Relaxed point defects in TaTiC2 (R-3m)

Each is one defect in a periodic cell, named by the atoms that it adds and removes. Nearby atoms may have rearranged, and its site needn't be the most stable one. Unless it was free, the lattice is the bulk crystal's, which may come from another functional.

Cu in place of one Ti atom (C30CuTa15Ti14), relaxed in r2SCAN:
60
Lattice="4.6713 -6.2929 -5.0697 3.1142 -7.1919 5.0697 -7.7855 -0.899 -5.0697" pbc="T T T"
Ti -1.562 -8.09 -7.605
Ti -3.114 -5.399 -7.603
C 0.004 -7.192 -6.354
C -1.558 -9.89 -6.344
C -3.113 -7.192 -6.35
C -4.672 -4.498 -6.346
Ta 0.021 -9.004 -5.1
Ta -1.569 -6.298 -5.054
Ta 1.562 -6.29 -5.067
Ta -3.125 -3.578 -5.097
Ta -3.128 -8.965 -5.03
Ta -4.649 -6.313 -5.029
Ta -6.217 -3.622 -5.032
C 1.555 -13.486 -3.785
C 0 -10.788 -3.789
C 3.116 -10.79 -3.781
C -1.51 -8.119 -3.826
C 1.562 -8.092 -3.794
C 4.673 -8.094 -3.777
C -0.001 -5.394 -3.785
C 3.109 -5.393 -3.78
C -3.114 -5.34 -3.82
C -4.673 -2.696 -3.787
C -1.564 -2.694 -3.79
Ti 1.555 -9.892 -2.554
Cu -2.838 -7.027 -2.622
Ti -3.106 -1.797 -2.555
Ti 3.113 -12.589 -2.541
Ti -1.582 -9.86 -2.531
Ti 4.677 -9.89 -2.509
Ti -0.015 -7.189 -2.546
Ti 3.122 -7.19 -2.528
Ti -4.652 -4.528 -2.528
Ti -1.564 -4.501 -2.533
Ti 1.549 -4.491 -2.509
C 1.556 -11.687 -1.287
C 4.667 -11.685 -1.27
C -0.013 -8.988 -1.299
C 3.112 -8.989 -1.282
C 1.561 -6.294 -1.28
C -3.106 -3.603 -1.288
C 0.006 -3.599 -1.274
C -1.556 -0.898 -1.281
C -3.127 -9.039 -1.243
C -4.719 -6.277 -1.238
C -1.51 -6.262 -1.239
Ta 3.099 -10.78 0.012
Ta 6.205 -10.766 0.039
Ta -4.652 -8.084 -0.03
Ta -1.587 -8.081 -0.032
Ta 1.526 -8.094 -0.028
Ta -3.115 -5.421 -0.03
Ta 0.024 -5.396 0.03
Ta -1.538 -2.702 -0.004
C 4.659 -9.88 1.298
C -0.004 -7.194 1.284
C 3.067 -7.224 1.253
C 1.565 -4.506 1.306
Ti 3.125 -8.963 2.541
Ti 1.587 -6.299 2.552

Cu in place of one Ta atom (C30CuTa14Ti15), relaxed in r2SCAN:
60
Lattice="4.6713 -6.2929 -5.0697 3.1142 -7.1919 5.0697 -7.7855 -0.899 -5.0697" pbc="T T T"
Ti -1.586 -8.072 -7.641
Ti -3.102 -5.426 -7.636
C -3.111 -7.19 -6.357
C -1.553 -9.891 -6.345
C 0.007 -7.188 -6.343
C -4.672 -4.491 -6.347
Ta -1.515 -11.739 -5.057
Ta 1.54 -11.725 -5.064
Ta -3.103 -8.994 -5.068
Ta 0.022 -8.994 -5.087
Ta 3.14 -8.948 -5.057
Ta -4.673 -6.284 -5.069
Ta -1.546 -6.296 -5.075
Ta -3.122 -3.589 -5.089
Ta 1.623 -6.297 -5.045
C 1.603 -13.456 -3.752
C 0.009 -10.793 -3.782
C 3.121 -10.787 -3.775
C -1.546 -8.091 -3.791
C 1.566 -8.088 -3.777
C -3.113 -5.389 -3.793
C 0 -5.391 -3.777
C -4.677 -2.688 -3.79
C -1.56 -2.693 -3.791
C 4.671 -8.136 -3.748
C 3.075 -5.37 -3.744
Ti -1.53 -9.906 -2.559
Ti 3.143 -7.181 -2.557
Ti -4.682 -4.471 -2.556
Ti -3.137 -1.793 -2.557
Ti 3.151 -12.583 -2.503
Ti 1.581 -9.893 -2.543
Ti 4.689 -9.913 -2.502
Ti -3.129 -7.195 -2.508
Ti 0.004 -7.19 -2.53
Ti -1.574 -4.486 -2.517
Ti 1.534 -4.47 -2.498
C 1.568 -11.686 -1.269
C 4.687 -11.693 -1.267
C -3.067 -9.01 -1.313
C 0.007 -8.988 -1.283
C 3.122 -8.992 -1.268
C -1.559 -6.291 -1.281
C 1.553 -6.287 -1.27
C -4.663 -6.242 -1.31
C -3.113 -3.593 -1.283
C -0.003 -3.585 -1.276
C -1.595 -0.924 -1.305
Ta 3.13 -10.791 0.026
Ta -1.614 -8.08 -0.005
Ta 1.556 -8.084 0.009
Ta -0.014 -5.385 0.025
Ta 1.521 -2.643 0.005
C 4.678 -9.888 1.288
C 0.002 -7.191 1.284
C 3.12 -7.189 1.294
C 1.561 -4.49 1.285
Ti 3.109 -8.96 2.572
Ti 1.589 -6.305 2.576
Cu 3.129 -7.182 4.859

Cu in place of one C atom (C29CuTa15Ti15), relaxed in r2SCAN:
60
Lattice="4.6713 -6.2929 -5.0697 3.1142 -7.1919 5.0697 -7.7855 -0.899 -5.0697" pbc="T T T"
Ta -3.113 -7.192 -10.099
Ti -1.385 -8.187 -7.696
Ti -3.119 -5.204 -7.7
Cu -3.112 -7.192 -6.516
C -1.555 -9.893 -6.354
C 0.006 -7.193 -6.357
C -4.673 -4.491 -6.35
Ta -0.009 -8.985 -5.076
Ta 1.573 -6.288 -5.1
Ta -3.114 -3.605 -5.072
Ta -1.465 -6.237 -4.967
C 1.56 -13.483 -3.78
C 0.002 -10.76 -3.8
C 3.115 -10.788 -3.786
C -1.56 -8.09 -3.778
C 1.536 -8.106 -3.803
C 4.667 -8.094 -3.779
C -3.112 -5.395 -3.779
C 0.008 -5.386 -3.771
C 3.111 -5.393 -3.778
C -4.642 -2.709 -3.798
C -1.556 -2.694 -3.786
Ti 2.95 -7.285 -2.634
Ti 3.102 -12.598 -2.526
Ti -1.561 -9.867 -2.509
Ti 1.566 -9.895 -2.523
Ti 4.675 -9.881 -2.534
Ti -3.117 -7.194 -2.534
Ti -0.024 -7.2 -2.502
Ti -4.649 -4.507 -2.511
Ti -1.565 -4.481 -2.512
Ti 1.564 -4.497 -2.534
Ti -3.088 -1.793 -2.535
C 1.559 -11.686 -1.286
C 4.671 -11.687 -1.286
C -3.118 -8.986 -1.275
C -0.003 -8.987 -1.276
C 3.109 -8.988 -1.282
C -4.668 -6.299 -1.275
C -1.557 -6.293 -1.281
C 1.552 -6.293 -1.278
C -3.108 -3.599 -1.281
C -0.001 -3.597 -1.285
C -1.552 -0.899 -1.282
Ta 3.102 -10.78 -0.014
Ta 6.23 -10.802 -0.023
Ta -1.55 -8.08 -0.002
Ta 1.568 -8.081 -0.003
Ta -3.095 -5.401 -0.009
Ta -0.017 -5.401 0
Ta -1.548 -2.708 -0.02
Ta 1.543 -2.689 -0.021
Ta 4.672 -8.2 0.1
Ta 3.013 -5.34 0.098
C 4.669 -9.901 1.298
C 0.001 -7.191 1.285
C 3.112 -7.192 1.294
C 1.541 -4.492 1.3
Ti 1.55 -6.31 2.546
Ti 3.093 -8.981 2.552
